Relaxed structures: amorphous Ni38Fe34B28

A learned potential made each cell by melting and quenching, and DFT then relaxed it at 0 K.

A cell of the glass, with its volume free (28 B, 34 Fe and 38 Ni atoms), relaxed in r2SCAN:
100
Lattice="9.8439 0 0 0 9.8439 0 0 0 9.8439" pbc="T T T"
Ni 7.185 0.235 0.106
Ni 7.145 7.624 0.264
B 2.442 8.503 0.274
Fe 5.18 5.954 0.45
Fe 5.298 1.694 0.5
Fe 4.761 8.638 0.652
Ni 1.728 4.563 0.752
Ni 2.877 6.679 0.848
B 1.019 2.591 0.851
Fe 7.371 5.368 0.984
Fe 1.478 0.327 1.244
Ni 9.308 3.926 1.155
B 5.268 3.851 1.337
Fe 3.046 2.369 1.481
Ni 0.811 7.684 1.551
B 3.826 0.479 1.662
Ni 7.086 3.101 1.718
B 8.791 6.898 1.654
B 6.605 8.945 1.685
Ni 9.294 1.607 1.821
B 0.336 5.707 1.999
Ni 8.623 9.028 1.984
Ni 3.605 4.61 2.319
Ni 2.835 8.587 2.362
Ni 4.578 6.98 2.529
Fe 7.025 0.969 2.616
Ni 7.024 7.172 2.578
B 1.336 1.894 2.712
Fe 4.91 2.426 3.131
B 8.783 3.158 3.067
Ni 0.988 3.959 3.061
Fe 5.872 4.98 3.118
Fe 5.175 9.364 3.151
Fe 8.484 5.2 3.253
Fe 2.121 6.266 3.333
Ni 0.618 0.01 3.456
Ni 3.029 0.817 3.51
B 2.7 2.847 3.471
Fe 9.475 7.351 3.697
B 1.636 8.233 4.04
Ni 7.053 3.177 4.121
Ni 7.463 8.942 4.126
B 4.153 5.964 4.161
Ni 8.772 1.498 4.271
Fe 5.962 7.045 4.62
Ni 3.63 8.055 4.607
Fe 3.583 4.096 4.748
Ni 1.314 2.282 4.905
Ni 6.114 1.036 4.978
B 9.373 5.761 5.101
B 0.066 8.809 5.144
B 4.187 0.06 5.17
Ni 9.201 3.767 5.175
B 5.291 5.092 5.279
Ni 1.498 4.951 5.394
B 0.317 0.656 5.528
Ni 2.11 9.644 5.529
Ni 3.608 1.901 5.614
Ni 7.28 5.275 5.618
B 7.627 2.278 5.807
Ni 1.266 7.31 5.839
Fe 8.466 7.423 6.029
Fe 8.131 0.035 6.085
Fe 5.61 3.181 6.081
Ni 3.794 6.263 6.159
Fe 5.675 8.771 6.183
B 0.847 3.413 6.56
B 4.909 0.872 6.681
B 6.488 6.859 6.683
Fe 9.355 1.919 6.932
B 2.058 6.021 7.135
Fe 9.805 5.454 7.227
Fe 7.803 3.728 7.322
Fe 0.256 9.195 7.295
Fe 1.943 1.5 7.351
Fe 2.691 3.967 7.396
Fe 3.243 8.516 7.435
Ni 6.8 1.445 7.537
Fe 5.335 4.967 7.546
Ni 4.387 2.282 8.033
B 9.179 7.341 8.027
Fe 7.447 8.597 7.957
Ni 7.535 6.05 8.232
B 8.512 0.518 8.292
Ni 5.384 7.386 8.273
Ni 5.233 9.767 8.421
Ni 3.461 6.075 8.542
Fe 1.366 7.398 8.567
Fe 0.506 3.581 8.666
B 1.608 5.364 8.777
B 1.624 9.418 8.874
Fe 0.43 1.204 9.187
B 8.418 4.426 9.169
B 2.342 2.603 9.33
Ni 6.314 3.757 9.295
Ni 3.192 0.654 9.443
Fe 8.199 2.322 9.455
Fe 9.388 8.813 9.613
Ni 3.91 3.966 9.684
Fe 9.583 6.07 9.723

A cell of the glass, with its volume free (28 B, 34 Fe and 38 Ni atoms), relaxed in r2SCAN:
100
Lattice="9.8578 0 0 0 9.8578 0 0 0 9.8578" pbc="T T T"
Ni 5.972 6.299 0.07
Fe 0.028 5.84 0.292
Ni 4.195 1.69 0.365
B 1.111 1.194 0.705
Fe 2.269 7.561 0.677
B 5.739 8.194 0.729
Fe 2.297 5.18 0.762
B 7.82 5.682 0.769
Fe 6.491 0.27 0.935
Fe 4.543 4.358 0.93
Fe 7.857 7.706 1.127
Ni 9.194 0.057 1.197
Ni 2.323 2.839 1.243
Ni 6.133 2.687 1.453
B 0.184 7.642 1.473
Ni 4.1 9.214 1.498
Ni 4.268 6.782 1.665
Ni 8.527 3.691 1.757
B 0.633 4.346 1.783
Ni 1.405 9.241 2.305
Fe 6.443 5.14 2.354
Fe 8.938 5.898 2.544
B 7.684 9.399 2.493
Fe 0.477 1.986 2.629
B 3.425 5.279 2.599
Fe 3.055 1.148 2.745
Fe 1.51 6.492 2.724
Ni 7.839 1.574 2.769
B 2.079 4.134 2.82
Ni 5.991 8.3 2.81
Ni 5.437 0.983 3.107
Fe 4.331 3.421 3.185
Fe 9.167 8.119 3.196
B 9.284 0.207 3.289
B 6.397 2.957 3.354
Fe 0.222 4.13 3.791
Ni 3.292 8.278 3.759
B 8.082 3.272 3.921
Ni 4.83 6.059 3.885
B 1.258 8.201 4.056
Ni 7.36 6.729 4.251
B 8.353 4.961 4.457
Ni 2.671 5.107 4.55
Fe 7.416 9.475 4.563
Fe 1.723 0.404 4.671
Fe 2.02 2.773 4.676
B 5.198 0.067 4.835
Fe 9.334 1.527 4.792
Fe 0.212 6.453 4.872
Fe 6.369 4.348 4.957
B 4.237 3.901 5.132
Ni 4.122 1.754 5.15
Fe 6.608 1.883 5.202
Fe 5.419 7.931 5.185
B 3.505 7.192 5.48
Ni 9.72 8.864 5.48
B 1.93 8.078 5.709
Ni 8.518 3.348 5.963
B 6.365 6.358 5.974
Ni 0.724 4.546 6.149
Ni 3.644 9.339 6.114
Ni 4.516 5.581 6.233
Ni 8.255 5.689 6.318
B 5.239 3.384 6.496
B 2.646 1.374 6.607
Fe 7.743 7.968 6.58
Ni 0.742 2.16 6.737
Ni 2.288 6.259 6.725
Ni 6.064 9.689 6.697
Fe 3.026 3.577 6.824
Ni 8.309 0.718 6.902
Ni 1.445 9.555 7.146
Fe 0.157 7.018 7.33
Fe 4.664 1.554 7.508
B 9.383 9.033 7.548
Ni 6.914 2.668 7.584
Fe 6.382 5.127 7.655
Ni 5.52 7.399 7.665
B 8.974 2.337 7.886
B 3.191 0.239 8.032
Fe 8.99 4.368 8.137
Ni 2.999 8.038 8.232
B 6.555 0.787 8.402
Ni 1.5 4.577 8.388
Ni 4.856 3.592 8.55
Ni 2.259 2.015 8.645
Fe 3.773 5.768 8.742
Ni 8.027 6.562 8.694
Ni 0.066 0.77 8.82
B 1.666 6.517 8.789
Fe 7.67 8.997 8.875
Ni 4.939 9.463 8.981
B 3.059 3.681 9.343
B 5.936 2.1 9.362
Fe 0.266 8.232 9.366
B 4.405 7.635 9.602
Fe 8.005 1.871 9.747
Fe 7.065 4.119 9.655
Fe 0.242 3.059 9.821
Ni 2.374 9.817 9.844

A cell of the glass, with its volume free (28 B, 34 Fe and 38 Ni atoms), relaxed in r2SCAN:
100
Lattice="9.8587 0 0 0 9.8587 0 0 0 9.8587" pbc="T T T"
Fe 0.304 3.904 0
Ni 2.16 8.632 0.161
Ni 9.024 1.564 0.421
Ni 4 2.306 0.598
B 0.433 9.593 0.606
B 3.355 0.269 0.711
Fe 7.704 3.974 0.687
B 5.115 5.46 0.766
Fe 4.038 7.23 0.945
Fe 6.53 1.836 0.978
Fe 3.077 5.002 1.043
Fe 6.276 8.353 1.047
B 2.146 3.181 1.058
Fe 8.624 6.274 1.14
B 1.713 6.606 1.1
Fe 8.435 9.059 1.173
B 0.741 2.37 1.646
Ni 0.575 7.934 1.944
Ni 4.848 0.29 1.953
Ni 5.355 3.948 2.122
Ni 6.258 6.37 2.164
Fe 0.556 4.518 2.278
B 8.024 0.782 2.444
Ni 2.572 1.467 2.353
Fe 8.76 2.659 2.527
Ni 2.88 8.819 2.506
Fe 0.325 0.482 2.562
B 7.942 7.536 2.643
B 4.452 2.185 2.841
B 4.835 8.276 2.857
Ni 7.597 4.664 3.047
Ni 1.95 6.389 3.121
Fe 2.808 3.878 3.178
Ni 6.831 9.164 3.238
Fe 4.25 6.121 3.296
Ni 6.394 1.832 3.362
Ni 9.351 6.288 3.567
B 1.322 8.443 3.7
Fe 9.14 8.71 3.927
Fe 0.873 2.526 3.976
B 5.952 5.201 3.969
B 9.174 4.166 4.078
Ni 4.394 0.322 4.246
B 3.163 2.04 4.238
B 7.685 3.078 4.369
Fe 4.729 3.517 4.544
Ni 7.234 6.677 4.481
Ni 8.433 1.145 4.565
Fe 1.883 0.351 4.758
B 3.082 5.196 4.757
Fe 3.028 7.88 4.832
Ni 5.377 8.031 4.8
B 6.353 0.332 4.907
Fe 1.02 4.962 4.923
Ni 0.748 7.413 5.397
Ni 6.346 2.147 5.74
Ni 6.904 4.481 5.71
Fe 4.829 5.742 5.742
Ni 7.564 8.826 5.65
B 0.505 1.639 5.858
Fe 2.249 3.187 5.919
Fe 9.127 3.213 5.881
Ni 8.907 5.754 6.076
Ni 9.782 9.67 6.149
Fe 3.983 1.592 6.229
B 3.363 9.504 6.2
Fe 2.606 5.804 6.695
Ni 5.556 9.673 6.682
Fe 4.13 7.744 6.913
Fe 6.708 6.849 6.982
Ni 1.872 0.921 7.229
Ni 7.877 1.115 7.184
Ni 4.406 3.717 7.155
B 0.613 6.493 7.341
Ni 8.971 7.818 7.328
B 6.378 3.158 7.443
Fe 1.765 8.332 7.429
Ni 0.657 4.507 7.46
B 6.088 4.939 7.585
B 7.333 8.983 7.603
Fe 0.078 2.226 7.977
Ni 8.083 3.873 7.953
B 3.375 2.022 8.216
Ni 5.406 1.65 8.32
Ni 3.667 9.808 8.498
Fe 4.396 5.858 8.554
Ni 9.609 9.784 8.598
Ni 8.9 5.833 8.673
Ni 5.557 8.244 8.73
Fe 2.575 3.806 8.799
B 3.447 7.712 8.81
B 7.401 2.279 8.927
Ni 1.948 6.258 9.019
B 7.708 7.883 9.069
Fe 7.146 0.197 9.267
Fe 5.546 3.853 9.389
Ni 6.653 6.121 9.448
Fe 0.064 7.62 9.511
Fe 1.699 1.357 9.749
B 5.161 0.258 9.852

A cell of the glass, with its volume free (28 B, 34 Fe and 38 Ni atoms), relaxed in r2SCAN:
100
Lattice="9.8481 0 0 0 9.8481 0 0 0 9.8481" pbc="T T T"
Fe 0.528 3.39 0.046
B 5.961 5.333 0.07
Fe 4.068 4.275 0.161
B 2.767 1.04 0.311
B 6.191 1.088 0.283
Ni 0.852 1.056 0.547
Ni 8.275 1.877 0.452
Ni 0.034 8.393 0.738
Fe 6.31 3.312 0.799
Ni 7.488 9.206 0.834
Ni 2.507 9.012 0.895
B 2.249 2.639 1.031
Ni 3.645 6.896 0.988
Ni 6.097 7.148 1.034
Fe 4.382 1.984 1.222
Fe 1.878 5.103 1.173
Ni 7.738 5.426 1.172
B 8.173 7.371 1.309
Fe 4.89 9.275 1.289
B 9.674 4.687 1.531
B 1.653 7.268 1.472
B 8.341 3.513 1.552
Fe 5.088 5.196 2.216
Ni 9.202 0.543 2.255
Ni 6.785 1.228 2.324
Fe 0.396 2.74 2.348
Fe 9.832 6.497 2.403
Ni 3.125 3.589 2.544
Fe 2.324 0.961 2.624
B 6.959 3.945 2.595
B 4.785 7.352 2.577
B 4.89 0.758 2.893
Ni 1.36 8.572 3.146
Fe 6.27 8.771 3.15
Fe 7.127 6.493 3.24
Fe 8.718 8.378 3.166
Ni 5.383 2.92 3.257
Fe 2.803 6.477 3.281
Fe 8.619 4.631 3.415
Ni 1.205 4.7 3.583
Ni 3.865 8.875 3.774
B 7.902 0.301 3.938
B 6.221 4.57 4.069
B 9.703 3.197 4.333
Fe 0.018 1.11 4.428
Fe 3.816 1.653 4.428
Fe 1.813 2.64 4.467
Fe 7.684 2.56 4.522
Fe 5.106 6.625 4.508
Fe 3.885 4.538 4.586
B 8.727 6.684 4.639
Fe 6.022 0.746 4.722
B 2.336 7.926 4.909
Ni 0.879 6.559 4.974
Ni 2.132 0.017 5.329
Ni 7.368 8.258 5.302
B 5.334 8.514 5.266
Ni 9.709 8.729 5.28
Fe 7.142 5.503 5.614
B 4.149 9.78 5.618
Ni 9.355 4.668 5.662
Ni 5.624 3.336 5.786
B 3.298 3.004 5.912
B 9.565 2.566 6.028
Ni 1.906 4.502 6.027
Fe 8.261 0.607 6.205
Ni 3.208 6.455 6.18
B 5.006 5.442 6.352
B 6.439 1.696 6.646
Fe 1.647 2.003 6.73
B 0.626 0.092 6.776
Fe 8.906 6.852 6.832
Ni 5.833 7.202 6.843
Ni 1.453 7.994 6.818
Ni 4.119 1.505 6.877
Fe 5.848 9.641 6.886
Ni 7.846 3.052 6.998
B 1.06 6.051 7.127
Ni 3.755 8.587 7.33
Ni 3.961 4.092 7.386
B 8.223 5.055 7.513
B 7.464 8.462 7.462
Fe 0.29 3.923 7.696
Ni 6.214 4.836 7.896
Ni 9.595 1.518 8.135
Ni 9.361 8.867 8.107
Ni 1.912 0.066 8.375
Ni 7.35 0.565 8.527
Fe 5.628 2.519 8.503
Ni 2.16 5.065 8.547
Fe 4.388 6.34 8.561
Fe 2.686 2.572 8.825
Fe 7.499 6.736 8.86
Ni 5.803 8.493 8.927
Fe 1.91 7.366 9.032
Ni 4.323 0.522 9.068
Ni 8.14 4.048 9.197
B 3.811 8.327 9.328
Fe 9.764 6.039 9.431
B 9.061 0.176 9.68
